Relaxed surfaces of La (P4132)

Miller indices refer to the conventional cell with roughly a = 8.9 Å. A slab's termination, or an adsorbate's site, needn't be the most stable one. Unless it was free, the lattice is the bulk crystal's, which may come from another functional.

A (221) slab (La80, net moment 5.4 μB), relaxed in r2SCAN+rVV10 with the first 35 atoms held:
80
Lattice="12.7101 0 0 6.3551 19.0652 0 0 0 26.9959" pbc="T T F"
La 6.904 1.078 11.74
La 18.025 16.033 11.972
La 3.178 2.018 12.158
La 2.629 5.68 12.204
La 14.299 12.017 12.177
La 4.137 9.113 12.314
La 10.573 11.102 12.435
La 12.71 2.858 12.455
La 6.355 6.675 12.469
La 8.436 14.299 12.462
La 10.573 17.495 12.489
La 10.492 0.42 12.611
La 8.984 3.852 12.721
La 14.299 16.581 12.747
La 9.533 7.514 12.766
La 5.315 12.565 12.953
La 13.259 8.454 13.184
La 5.396 3.817 13.812
La 7.452 18.536 13.96
La 11.751 14.189 14.108
La 6.904 9.552 14.736
La 11.67 5.441 14.968
La 7.944 1.425 15.173
La 15.888 10.492 15.154
La 15.339 14.154 15.199
La 16.847 17.586 15.31
La 4.218 0.511 15.431
La 2.08 3.707 15.458
La 4.218 6.904 15.485
La 12.71 11.331 15.451
La 6.355 15.148 15.465
La 10.492 8.893 15.606
La 7.944 5.989 15.743
La 8.984 12.325 15.717
La 9.533 15.988 15.762
La 11.551 5.787 8.108
La 6.028 15.757 8.457
La 7.809 1.819 8.723
La 3.596 10.755 9.144
La 9.265 12.528 9.119
La 4.21 0.731 9.21
La 1.841 4.054 9.218
La 4.872 7.266 9.25
La 12.891 11.523 9.251
La 10.256 8.885 9.388
La 11.102 2.575 9.465
La 8.974 16.211 9.536
La 12.856 17.263 9.462
La 8.413 5.478 9.629
La 13.819 8.215 9.654
La 16.169 18.029 9.724
La 15.488 14.373 9.862
La 5.873 12.774 10.018
La 5.242 3.943 10.118
La 7.045 18.829 10.366
La 7.276 9.955 10.872
La 11.637 14.398 10.926
La 11.856 5.667 11.099
La 11.846 2.037 15.68
La 13.268 16.867 16.239
La 13.65 7.881 16.925
La 5.37 12.6 17.122
La 5.386 3.248 17.324
La 6.803 17.431 17.839
La 8.949 3.625 18.021
La 11.775 14.194 18.012
La 7.886 9.954 18.144
La 14.737 12.355 18.138
La 7.341 0.295 18.168
La 1.914 1.484 18.185
La 12.458 4.079 18.222
La 4.194 8.91 18.26
La 16.273 15.738 18.381
La 10.647 0.453 18.506
La 3.139 5.607 18.595
La 6.74 6.618 18.586
La 10.18 7.115 18.635
La 11.576 10.53 18.634
La 8.291 14.247 18.62
La 10.297 17.443 18.637

A (221) slab (La80, net moment 7.7 μB), relaxed in r2SCAN+rVV10 with the first 36 atoms held:
80
Lattice="12.7101 0 0 6.3551 19.0652 0 0 0 27.4748" pbc="T T F"
La 6.904 18.025 11.592
La 11.67 13.914 11.823
La 7.944 9.898 12.028
La 15.888 18.965 12.01
La 8.984 3.562 12.055
La 10.492 6.994 12.165
La 6.355 0.74 12.307
La 12.71 4.556 12.32
La 4.218 8.984 12.287
La 14.791 12.181 12.314
La 16.928 15.377 12.34
La 10.492 17.367 12.462
La 2.629 1.734 12.572
La 3.178 5.396 12.617
La 7.944 14.463 12.599
La 11.67 10.447 12.804
La 6.904 6.336 13.036
La 11.751 1.699 13.663
La 13.807 16.417 13.812
La 5.396 12.071 13.96
La 13.259 7.433 14.587
La 5.315 3.323 14.819
La 9.533 8.373 15.006
La 7.944 18.372 15.024
La 8.984 12.036 15.051
La 10.492 15.468 15.161
La 8.436 1.589 15.31
La 10.573 4.785 15.336
La 6.355 9.213 15.303
La 12.71 13.03 15.316
La 16.928 17.457 15.283
La 4.137 6.775 15.458
La 1.589 3.871 15.595
La 15.339 10.207 15.568
La 15.888 13.869 15.613
La 11.67 18.92 15.8
La 12.328 13.641 8.264
La 7.681 18.559 8.666
La 15.612 10.369 8.887
La 10.055 8.631 8.958
La 6.697 9.37 8.954
La 16.742 17.68 9.03
La 11.223 5.093 9.141
La 8.162 1.911 9.215
La 6.279 15.21 9.252
La 4.36 0.465 9.361
La 4.251 6.986 9.438
La 1.916 3.405 9.547
La 9.718 15.845 9.472
La 7.584 6.081 9.626
La 9.137 12.274 9.617
La 15.345 13.968 9.575
La 11.527 1.806 9.869
La 12.228 10.708 9.877
La 13.29 16.735 10.202
La 13.674 7.771 10.64
La 5.356 3.48 10.763
La 5.482 12.236 10.792
La 6.968 14.964 15.959
La 11.708 1.539 16.901
La 11.617 10.313 17.002
La 7.29 6.054 17.081
La 13.009 15.909 17.601
La 5.87 3.157 17.742
La 13.872 7.71 17.947
La 5.649 12.34 17.947
La 2.705 1.528 17.966
La 9.723 17.106 18.036
La 8.317 10.041 18.062
La 9.918 13.412 18.12
La 10.526 6.729 18.186
La 15.331 18.591 18.201
La 6.205 17.491 18.273
La 4.626 8.967 18.389
La 14.664 12.068 18.412
La 16.305 15.324 18.423
La 13.046 4.415 18.649
La 9.218 3.291 18.731
La 3.675 5.134 18.656
La 6.028 0.294 19.269

A (311) slab (La80, net moment 9.4 μB), relaxed in r2SCAN+rVV10 with the first 35 atoms held:
80
Lattice="12.7101 0 0 6.3551 21.0773 0 0 0 26.066" pbc="T T F"
La 4.218 2.561 10.955
La 15.888 15.13 11.348
La 7.944 3.387 11.423
La 8.984 6.838 11.423
La 5.315 12.107 11.423
La 6.904 20.912 11.471
La 11.751 9.291 11.616
La 10.492 19.83 11.616
La 13.807 18.203 11.891
La 5.396 6.038 12.165
La 10.492 16.576 12.165
La 6.904 15.494 12.31
La 9.533 0.199 12.434
La 11.67 3.222 12.359
La 2.629 8.491 12.359
La 14.299 11.942 12.359
La 10.573 12.768 12.826
La 6.355 0.578 13.24
La 2.08 4.79 13.246
La 6.355 9.002 13.252
La 16.928 17.889 13.665
La 2.629 1.089 14.133
La 11.67 6.359 14.133
La 9.533 9.382 14.057
La 7.944 18.716 14.133
La 13.259 15.164 14.181
La 5.396 3.543 14.326
La 16.847 14.082 14.326
La 7.452 12.455 14.601
La 11.751 0.289 14.875
La 4.137 10.828 14.875
La 13.259 9.746 15.02
La 8.984 2.743 15.068
La 7.944 6.193 15.068
La 11.67 18.551 15.068
La 6.619 20.082 8.021
La 6.53 11.934 8.065
La 10.12 8.372 8.472
La 5.6 15.387 8.646
La 14.434 16.725 8.558
La 10.965 17.774 8.645
La 15.572 12.692 8.816
La 3.477 0.014 8.851
La 10.408 4.685 8.945
La 14.415 9.206 8.884
La 7.127 6.089 9.021
La 1.041 2.58 9.375
La 11.898 11.656 9.379
La 13.424 20.677 9.511
La 10.48 1.135 9.64
La 3.27 6 9.677
La 5.303 9.024 9.703
La 8.951 14.275 9.673
La 7.836 17.758 10.249
La 17.02 18.571 10.255
La 12.684 6.305 10.476
La 8.496 10.735 10.686
La 12.724 14.627 10.72
La 9.647 15.527 15.278
La 12.599 3.27 15.732
La 4.412 7.041 15.729
La 6.378 15.982 15.812
La 14.708 20.061 15.981
La 10.506 12.435 16.557
La 13.842 6.588 16.713
La 14.208 12.967 16.716
La 15.457 16.361 16.65
La 3.241 3.636 16.796
La 5.029 0.511 16.856
La 6.796 9.37 16.89
La 10.849 8.595 16.969
La 17.969 18.966 17.104
La 8.802 18.507 17.412
La 6.989 3.533 17.485
La 10.326 5.095 17.479
La 12.107 15.852 17.536
La 5.176 12.851 17.606
La 1.414 0.635 17.672
La 15.565 9.744 17.879
La 10.182 1.416 17.994

A (320) slab (La100, net moment 7.7 μB), relaxed in r2SCAN+rVV10 with the first 36 atoms held:
100
Lattice="8.9874 0 0 0 32.4045 0 0 0 27.8659" pbc="T T F"
La 6.062 18.26 11.746
La 0.678 24.738 11.757
La 4.841 0.957 11.945
La 1.123 10.067 12.204
La 8.309 32.099 12.252
La 1.899 13.828 12.397
La 7.088 21.929 12.397
La 8.64 28.376 12.568
La 4.146 23.97 12.805
La 6.393 6.113 12.976
La 2.595 30.416 12.976
La 3.816 20.247 13.122
La 5.617 9.874 13.169
La 0.348 18.984 13.428
La 1.569 1.681 13.627
La 5.172 27.607 13.616
La 2.925 7.161 13.745
La 7.864 15.72 13.836
La 3.37 16.684 14.029
La 7.419 25.244 14.121
La 6.062 30.723 14.239
La 0.678 4.797 14.25
La 4.841 13.42 14.437
La 8.309 12.157 14.744
La 1.123 22.53 14.697
La 7.088 1.988 14.89
La 1.899 26.292 14.89
La 8.64 8.435 15.061
La 4.146 4.028 15.298
La 2.595 10.475 15.469
La 6.393 18.576 15.469
La 3.816 0.306 15.614
La 5.617 22.337 15.661
La 0.348 31.448 15.921
La 5.172 7.666 16.108
La 1.569 14.145 16.12
La 6.424 13.495 8.227
La 5.347 17.266 8.331
La 3.907 28.193 8.391
La 2.423 14.74 8.482
La 1.134 8.811 8.731
La 4.284 32.051 8.722
La 7.686 1.123 8.883
La 0.344 27.019 8.919
La 4.751 3.217 8.987
La 7.177 6.112 8.95
La 3.256 24.527 9.031
La 7.706 23.355 9.122
La 1.325 4.754 9.32
La 8.183 19.781 9.465
La 4.82 21.113 9.683
La 1.415 30.49 9.78
La 6.923 9.618 9.906
La 0.483 12.313 9.85
La 8.309 15.828 10.149
La 1.821 1.535 10.178
La 3.789 11.44 10.334
La 3.96 7.358 10.436
La 6.221 26.159 10.56
La 6.127 29.629 10.552
La 4.686 15.235 10.681
La 2.245 17.83 10.746
La 1.531 21.677 10.872
La 2.826 26.926 11.371
La 7.686 3.363 11.527
La 0.018 7.074 11.558
La 6.679 12.87 11.614
La 3.593 4.042 12.046
La 8.087 28.362 15.82
La 2.186 19.535 16.252
La 4.512 25.331 16.308
La 3.193 29.041 16.339
La 7.319 5.479 16.495
La 6.024 10.728 16.994
La 6.739 14.574 17.119
La 0.192 17.169 17.185
La 1.634 2.775 17.314
La 1.727 6.245 17.306
La 8.454 25.047 17.43
La 8.282 20.964 17.532
La 3.815 16.576 17.716
La 6.314 30.87 17.688
La 4.977 20.092 18.015
La 2.43 22.786 17.96
La 5.909 1.914 18.086
La 0.326 11.291 18.183
La 3.69 12.623 18.4
La 5.818 27.65 18.546
La 3.213 9.05 18.744
La 7.749 7.878 18.835
La 4.838 5.386 18.946
La 2.684 26.293 18.916
La 0.257 29.187 18.879
La 3.192 31.281 18.983
La 8.778 0.354 19.144
La 5.628 23.594 19.135
La 6.916 17.665 19.384
La 8.401 4.212 19.475
La 0.853 15.138 19.535
La 1.93 18.91 19.639

A (211) slab (La60, net moment 6.2 μB), relaxed in r2SCAN+rVV10 with the first 22 atoms held:
60
Lattice="12.7101 0 0 0 15.5666 0 0 0 26.2509" pbc="T T F"
La 0.549 0.649 11.093
La 5.396 9.986 11.489
La 2.629 7.536 11.726
La 7.944 12.725 11.759
La 10.573 3.243 12.01
La 4.218 13.621 12.076
La 1.589 4.139 12.327
La 8.984 9.328 12.359
La 11.751 6.878 12.596
La 6.904 0.649 12.993
La 0 9.986 13.15
La 5.315 4.139 13.277
La 10.492 15.175 13.324
La 3.178 1.175 13.877
La 8.436 5.837 13.877
La 3.178 10.5 13.877
La 1.097 13.621 13.877
La 10.492 12.066 14.431
La 5.315 7.536 14.478
La 0 1.689 14.605
La 6.904 11.026 14.762
La 11.751 4.797 15.158
La 12.106 15.105 7.965
La 1.685 2.341 8.345
La 10.907 3.054 8.625
La 3.909 8.417 8.649
La 5.241 11.898 8.649
La 7.553 9.018 8.751
La 8.82 12.135 8.784
La 2.652 14.488 9.019
La 0.568 5.854 9.306
La 6.324 15.096 9.382
La 4.109 4.976 9.689
La 11.317 9.453 9.795
La 9.639 6.225 9.956
La 9.595 0.065 10.175
La 7.515 3.23 10.347
La 2.03 10.984 10.268
La 4.269 1.737 10.76
La 11.845 12.859 10.905
La 6.407 6.9 11.305
La 8.917 2.454 14.893
La 10.398 8.311 15.572
La 2.735 4.044 15.708
La 4.309 13.611 15.742
La 1.431 7.454 15.753
La 8.02 14.564 15.88
La 5.64 1.891 16.543
La 0.725 11.307 16.586
La 7.487 4.939 16.752
La 11.478 14.321 16.839
La 4.193 9.913 16.891
La 1.753 1.017 17.341
La 7.356 8.539 17.33
La 4.482 5.782 17.547
La 9.973 10.877 17.465
La 10.663 2.192 17.712
La 10.325 6.002 17.861
La 6.765 12.183 18.053
La 0.694 4.562 18.25

A (210) slab (La60, net moment 3.4 μB), relaxed in r2SCAN+rVV10 with the first 24 atoms held:
60
Lattice="8.9874 0 0 0 20.0964 0 0 0 28.0807" pbc="T T F"
La 6.393 5.18 11.839
La 1.569 0.702 11.936
La 6.062 17.385 12.126
La 1.899 12.907 12.222
La 5.617 8.888 12.497
La 2.925 6.124 12.732
La 0.678 3.716 12.94
La 7.088 0.849 13.227
La 3.816 19.187 13.737
La 4.146 2.823 13.885
La 7.864 14.606 13.885
La 0.348 17.895 13.885
La 8.64 7.225 14.196
La 4.841 12.249 14.196
La 3.37 15.539 14.196
La 8.309 10.958 14.344
La 2.595 9.199 14.854
La 5.172 6.332 15.14
La 7.419 3.924 15.348
La 1.123 1.16 15.583
La 6.393 17.237 15.859
La 1.569 12.759 15.955
La 6.062 9.347 16.145
La 1.899 4.869 16.241
La 6.275 13.228 8.042
La 2.034 8.199 8.719
La 5.806 16.67 8.68
La 1.102 11.636 8.846
La 2.955 14.643 8.831
La 7.658 8.96 9.532
La 4.886 6.752 9.59
La 4.375 10.751 9.833
La 7.404 2.652 10.083
La 0.344 5.889 10.189
La 8.222 19.187 10.207
La 4.757 0.176 10.303
La 3.395 3.317 10.343
La 8.597 15.159 10.253
La 2.468 17.172 11.008
La 5.144 14.166 11.142
La 7.532 12.021 11.173
La 1.463 9.467 11.736
La 5.957 0.582 16.345
La 0.65 15.979 16.939
La 3.038 18.123 16.908
La 6.962 12.973 17.073
La 7.889 6.731 17.737
La 0.264 9.872 17.777
La 4.103 14.986 17.828
La 4.838 4.16 17.892
La 3.729 10.958 17.874
La 2.911 7.396 17.998
La 8.869 19.393 18.247
La 3.165 1.088 18.549
La 0.392 3.296 18.49
La 7.449 15.501 19.25
La 5.596 18.509 19.235
La 6.528 1.849 19.362
La 1.312 13.475 19.401
La 1.781 16.917 20.039

A (110) slab (La40, net moment 2.4 μB), relaxed in r2SCAN+rVV10 with the first 16 atoms held:
40
Lattice="8.9874 0 0 0 12.7101 0 0 0 27.8584" pbc="T T F"
La 7.088 3.726 11.546
La 4.146 5.807 11.546
La 6.062 0 11.627
La 5.172 9.533 11.627
La 3.816 2.219 12.586
La 7.419 7.314 12.586
La 0.348 1.04 13.135
La 1.899 8.492 13.135
La 1.123 4.766 13.683
La 7.864 10.63 14.175
La 3.37 11.613 14.175
La 5.617 4.766 14.667
La 6.393 1.04 15.215
La 4.841 8.492 15.215
La 2.925 2.219 15.764
La 8.309 7.314 15.764
La 7.429 4.556 8.506
La 3.806 4.977 8.506
La 5.617 11.121 8.622
La 4.831 1.918 8.973
La 6.403 7.615 8.973
La 8.331 0.828 9.125
La 2.904 8.704 9.125
La 1.451 3.142 10.391
La 0.796 6.391 10.391
La 8.676 10.156 10.691
La 2.558 12.087 10.691
La 0.468 0.153 16.844
La 8.563 3.804 16.776
La 2.672 5.729 16.776
La 1.779 9.38 16.844
La 7.074 10.01 17.831
La 4.16 12.232 17.831
La 5.337 3.025 17.901
La 5.898 6.507 17.901
La 1.843 2.501 19.21
La 0.404 7.032 19.21
La 7.36 0.794 19.26
La 3.874 8.738 19.26
La 1.123 11.121 19.7

A (211) slab (La60, net moment 4.5 μB), relaxed in r2SCAN+rVV10 with the first 22 atoms held:
60
Lattice="12.7101 0 0 0 15.5666 0 0 0 26.7128" pbc="T T F"
La 4.218 8.432 11.489
La 10.573 3.243 11.555
La 7.944 9.328 11.806
La 2.629 14.517 11.839
La 5.396 12.066 12.076
La 0.549 5.837 12.472
La 6.355 15.175 12.629
La 4.137 4.797 12.803
La 11.67 9.328 12.756
La 9.533 0.123 13.356
La 7.452 3.243 13.356
La 9.533 6.363 13.356
La 2.08 11.026 13.356
La 4.137 1.689 13.91
La 11.67 12.725 13.957
La 6.355 6.878 14.084
La 0.549 0.649 14.241
La 5.396 9.986 14.637
La 2.629 7.536 14.874
La 7.944 12.725 14.907
La 10.573 3.243 15.158
La 4.218 13.621 15.224
La 11.404 1.465 8.13
La 10.928 13.46 8.113
La 1.666 15.209 8.476
La 8.946 4.003 8.983
La 12.639 4.661 9.032
La 6.994 11.639 9.015
La 10.158 9.905 9.104
La 5.025 14.653 9.321
La 3.04 11.824 9.429
La 8.385 0.285 9.589
La 3.394 5.473 9.735
La 1.04 8.491 9.994
La 5.498 2.49 10.306
La 10.549 6.853 10.31
La 6.959 6.148 10.59
La 12.604 11.908 10.654
La 11.794 15.479 10.8
La 1.757 2.338 11.092
La 9.149 12.745 11.376
La 9.149 9.308 15.337
La 1.757 4.148 15.621
La 11.794 6.573 15.913
La 6.959 0.338 16.123
La 12.604 10.145 16.058
La 5.498 3.996 16.406
La 10.549 15.2 16.403
La 1.04 13.562 16.719
La 3.394 1.013 16.978
La 8.385 6.201 17.124
La 3.04 10.228 17.284
La 5.025 7.4 17.392
La 10.158 12.147 17.608
La 12.639 1.826 17.681
La 8.946 2.483 17.73
La 6.994 10.414 17.698
La 1.666 6.843 18.237
La 11.404 5.021 18.582
La 10.928 8.592 18.6

A (210) slab (La60, net moment 2.9 μB), relaxed in r2SCAN+rVV10 with the first 26 atoms held:
60
Lattice="8.9874 0 0 0 20.0964 0 0 0 27.3869" pbc="T T F"
La 4.146 2.823 11.528
La 7.864 14.606 11.528
La 0.348 17.895 11.528
La 8.64 7.225 11.839
La 4.841 12.249 11.839
La 3.37 15.539 11.839
La 8.309 10.958 11.987
La 2.595 9.199 12.497
La 5.172 6.332 12.784
La 7.419 3.924 12.992
La 1.123 1.16 13.227
La 6.393 17.237 13.502
La 1.569 12.759 13.598
La 6.062 9.347 13.788
La 1.899 4.869 13.885
La 5.617 0.849 14.16
La 2.925 18.182 14.395
La 0.678 15.774 14.603
La 7.088 12.907 14.89
La 3.816 11.148 15.4
La 7.864 6.567 15.548
La 0.348 9.857 15.548
La 4.146 14.881 15.548
La 4.841 4.211 15.859
La 3.37 7.5 15.859
La 8.64 19.283 15.859
La 4.96 0.429 8.046
La 3.438 3.223 8.201
La 8.931 15.091 8.287
La 7.95 18.215 8.273
La 2.646 17.254 8.547
La 5.391 14.843 8.741
La 1.127 0.85 8.905
La 7.611 12.03 9.022
La 6.49 4.629 9.546
La 1.415 9.436 9.474
La 2.08 12.839 9.73
La 5.459 9.003 10.185
La 3.145 6.23 10.339
La 5.52 17.855 10.534
La 0.798 3.606 10.689
La 7.125 0.897 10.825
La 3.085 19.883 10.97
La 7.578 2.223 16.417
La 2.631 1.113 16.562
La 5.292 18.5 16.698
La 1.026 4.251 16.853
La 7.639 15.876 17.047
La 0.965 13.103 17.202
La 6.574 9.267 17.656
La 1.996 17.477 17.841
La 5.909 12.67 17.913
La 3.117 10.076 18.365
La 5.62 1.16 18.482
La 0.897 7.263 18.646
La 7.139 4.852 18.84
La 3.456 3.891 19.114
La 4.437 7.015 19.1
La 7.932 18.883 19.185
La 0.467 1.581 19.341

A (110) slab (La40, net moment 2.9 μB), relaxed in r2SCAN+rVV10 with the first 16 atoms held:
40
Lattice="8.9874 0 0 0 12.7101 0 0 0 27.2531" pbc="T T F"
La 4.841 2.137 11.489
La 6.393 7.395 11.489
La 8.309 0.959 12.038
La 2.925 8.574 12.038
La 1.569 3.178 12.997
La 0.678 6.355 12.997
La 8.64 10.081 13.078
La 2.595 12.162 13.078
La 7.088 3.726 14.175
La 4.146 5.807 14.175
La 6.062 0 14.256
La 5.172 9.533 14.256
La 3.816 2.219 15.215
La 7.419 7.314 15.215
La 0.348 1.04 15.764
La 1.899 8.492 15.764
La 7.127 9.9 8.386
La 4.107 12.343 8.386
La 7.667 0.602 8.533
La 3.567 8.93 8.533
La 5.314 2.841 8.556
La 5.92 6.691 8.556
La 1.827 2.343 9.418
La 0.42 7.19 9.418
La 1.123 11.121 9.932
La 7.798 4.199 10.613
La 3.436 5.334 10.613
La 5.617 11.121 11.018
La 1.123 4.766 16.235
La 7.93 10.554 16.64
La 3.304 11.689 16.64
La 5.617 4.766 17.321
La 6.321 0.835 17.835
La 4.914 8.698 17.835
La 0.82 0.336 18.697
La 3.173 2.575 18.72
La 8.061 6.958 18.72
La 1.427 9.196 18.697
La 8.6 3.545 18.867
La 2.634 5.988 18.867

A (100) slab (La40, net moment 3.4 μB), relaxed in r2SCAN+rVV10 with the first 20 atoms held:
40
Lattice="8.9874 0 0 0 8.9874 0 0 0 33.1695" pbc="T T F"
La 1.899 4.146 12.314
La 7.419 2.925 12.759
La 4.146 1.123 13.089
La 4.841 5.617 13.785
La 1.569 7.419 14.115
La 7.088 8.64 14.561
La 8.309 5.172 15.006
La 1.123 1.899 15.336
La 5.617 2.595 16.032
La 3.816 8.309 16.362
La 2.595 4.841 16.807
La 6.062 6.062 17.253
La 0.348 7.864 17.583
La 8.64 3.37 18.279
La 2.925 1.569 18.609
La 6.393 0.348 19.054
La 5.172 3.816 19.5
La 3.37 7.088 19.83
La 7.864 6.393 20.525
La 0.678 0.678 20.856
La 5.845 6.6 8.292
La 0.434 8.164 8.664
La 2.102 4.465 8.771
La 7.756 2.761 8.966
La 3.846 1.114 9.127
La 5.063 4.182 10.647
La 3.342 7.104 10.903
La 6.662 8.796 10.958
La 8.145 5.917 11.081
La 0.941 0.977 11.401
La 2.028 4.006 21.446
La 4.262 1.063 21.821
La 7.426 3.164 22.131
La 5.132 6.053 22.372
La 1.346 6.81 23.004
La 7.062 8.867 23.546
La 1.092 1.802 24.274
La 8.12 5.151 24.434
La 4.45 3.444 24.478
La 3.507 8.572 24.463

A (100) slab (La60, net moment 2.3 μB), relaxed in r2SCAN+rVV10 with the first 20 atoms held:
60
Lattice="8.9874 0 0 0 8.9874 0 0 0 42.1569" pbc="T T F"
La 2.595 4.841 16.807
La 6.062 6.062 17.253
La 0.348 7.864 17.583
La 8.64 3.37 18.279
La 2.925 1.569 18.609
La 6.393 0.348 19.054
La 5.172 3.816 19.5
La 3.37 7.088 19.83
La 7.864 6.393 20.525
La 0.678 0.678 20.856
La 1.899 4.146 21.301
La 7.419 2.925 21.746
La 4.146 1.123 22.077
La 4.841 5.617 22.772
La 1.569 7.419 23.103
La 7.088 8.64 23.548
La 8.309 5.172 23.993
La 1.123 1.899 24.324
La 5.617 2.595 25.019
La 3.816 8.309 25.349
La 5.917 6.306 8.738
La 0.484 8.012 8.783
La 7.748 2.517 8.97
La 2.307 4.42 9.026
La 4.192 0.932 9.234
La 5.249 4.179 10.93
La 8.738 5.271 11.096
La 2.978 7.264 11.134
La 7.037 8.4 11.297
La 1.257 1.406 11.37
La 7.262 2.438 12.784
La 4.122 1.027 13.085
La 2.502 4.374 13.156
La 5.594 6.269 13.616
La 0.776 7.73 13.872
La 8.371 4.939 14.981
La 6.865 0.156 15.543
La 1.117 1.834 15.521
La 5.33 3.072 15.779
La 3.524 8.023 15.974
La 2.577 4.788 25.82
La 0.25 7.932 26.305
La 6.076 5.922 26.438
La 8.499 2.945 26.972
La 2.566 1.775 27.923
La 6.336 0.127 28.108
La 5.328 3.475 28.531
La 3.158 6.872 28.773
La 8.954 5.657 28.961
La 0.295 0.18 29.664
La 5.944 6.096 30.713
La 4.582 0.48 30.908
La 7.847 2.793 30.873
La 2.524 3.841 30.887
La 1.4 7.008 31.879
La 7.414 8.681 32.834
La 1.694 1.262 32.974
La 5.267 3.163 33.103
La 8.628 4.875 33.296
La 4.078 6.906 33.409

A (311) slab (La80, net moment 6.3 μB), relaxed in r2SCAN+rVV10 with the first 34 atoms held:
80
Lattice="12.7101 0 0 6.3551 21.0773 0 0 0 27.5533" pbc="T T F"
La 11.751 9.291 11.604
La 10.492 19.83 11.604
La 13.807 18.203 11.879
La 5.396 6.038 12.153
La 10.492 16.576 12.153
La 11.67 3.222 12.346
La 2.629 8.491 12.346
La 14.299 11.942 12.346
La 6.904 15.494 12.298
La 9.533 0.199 12.422
La 10.573 12.768 12.814
La 6.355 0.578 13.227
La 2.08 4.79 13.233
La 6.355 9.002 13.24
La 16.928 17.889 13.653
La 9.533 9.382 14.045
La 2.629 1.089 14.121
La 11.67 6.359 14.121
La 7.944 18.716 14.121
La 13.259 15.164 14.169
La 5.396 3.543 14.314
La 16.847 14.082 14.314
La 7.452 12.455 14.588
La 11.751 0.289 14.863
La 4.137 10.828 14.863
La 13.259 9.746 15.008
La 8.984 2.743 15.056
La 7.944 6.193 15.056
La 9.533 15.528 15.132
La 11.67 18.551 15.056
La 4.218 7.02 15.524
La 12.71 3.254 15.949
La 6.355 15.907 15.937
La 14.791 20.119 15.943
La 3.305 0.052 8.552
La 12.628 0.022 8.759
La 13.398 3.254 8.926
La 11.521 18.021 8.932
La 9.992 5.392 9.127
La 9.886 1.831 9.317
La 6.315 4.12 9.253
La 11.83 11.757 9.537
La 6.81 0.141 9.681
La 3.14 5.991 9.678
La 6.132 8.247 9.662
La 7.842 18.007 9.72
La 9.091 14.155 9.935
La 16.807 18.88 10.049
La 8.687 10.374 10.439
La 12.758 6.25 10.728
La 12.703 14.76 10.694
La 3.649 2.538 11.03
La 16.076 15.283 11.314
La 5.53 12.039 11.376
La 8.898 6.87 11.687
La 6.931 21.068 11.688
La 8.367 3.473 11.871
La 10.853 12.129 16.038
La 15.401 16.47 16.571
La 5.098 0.485 16.811
La 6.788 9.597 16.754
La 3.057 3.498 17.031
La 10.558 8.283 16.969
La 14.385 13.014 16.951
La 13.849 6.829 17.233
La 18.08 18.852 17.213
La 8.956 18.291 17.465
La 6.976 3.672 17.642
La 10.379 4.968 17.618
La 12.137 16.272 17.611
La 1.444 0.436 17.709
La 5.292 12.852 17.696
La 10.384 1.274 18.025
La 3.47 9.614 17.986
La 8.33 14.513 18.324
La 4.56 6.162 18.378
La 12.488 10.279 18.612
La 7.735 7.222 18.72
La 8.92 11.077 18.762
La 11.334 13.593 18.936

A (111) slab (La40, net moment 1.9 μB), relaxed in r2SCAN+rVV10 with the first 16 atoms held:
40
Lattice="12.7101 0 0 6.3551 11.0073 0 0 0 25.122" pbc="T T F"
La 6.355 3.669 10.94
La 5.396 0.554 11.455
La 9.533 4.396 11.455
La 4.137 6.057 11.455
La 13.259 5.187 12.113
La 10.573 7.939 12.113
La 14.299 8.889 12.113
La 2.08 0 13.009
La 11.67 1.802 13.009
La 5.315 9.206 13.009
La 7.944 2.118 13.905
La 4.218 3.069 13.905
La 6.904 5.82 13.905
La 10.492 4.95 14.563
La 15.888 6.611 14.563
La 11.751 10.454 14.563
La 4.747 2.272 8.065
La 8.37 2.975 8.065
La 5.949 5.761 8.065
La 14.725 5.789 8.726
La 10.361 6.368 8.726
La 13.045 9.858 8.726
La 12.009 3.21 9.092
La 16.635 8.795 9.092
La 9.486 10.009 9.092
La 0 0 10.25
La 9.141 0.815 10.668
La 2.49 2.683 10.668
La 7.434 7.509 10.668
La 13.813 3.658 15.431
La 8.971 8.223 15.431
La 15.346 10.134 15.431
La 0 0 15.783
La 12.71 7.338 15.87
La 3.031 0.872 16.773
La 10.44 2.189 16.773
La 5.595 7.946 16.773
La 6.876 1.677 17.111
La 4.37 4.214 17.111
La 7.82 5.116 17.111
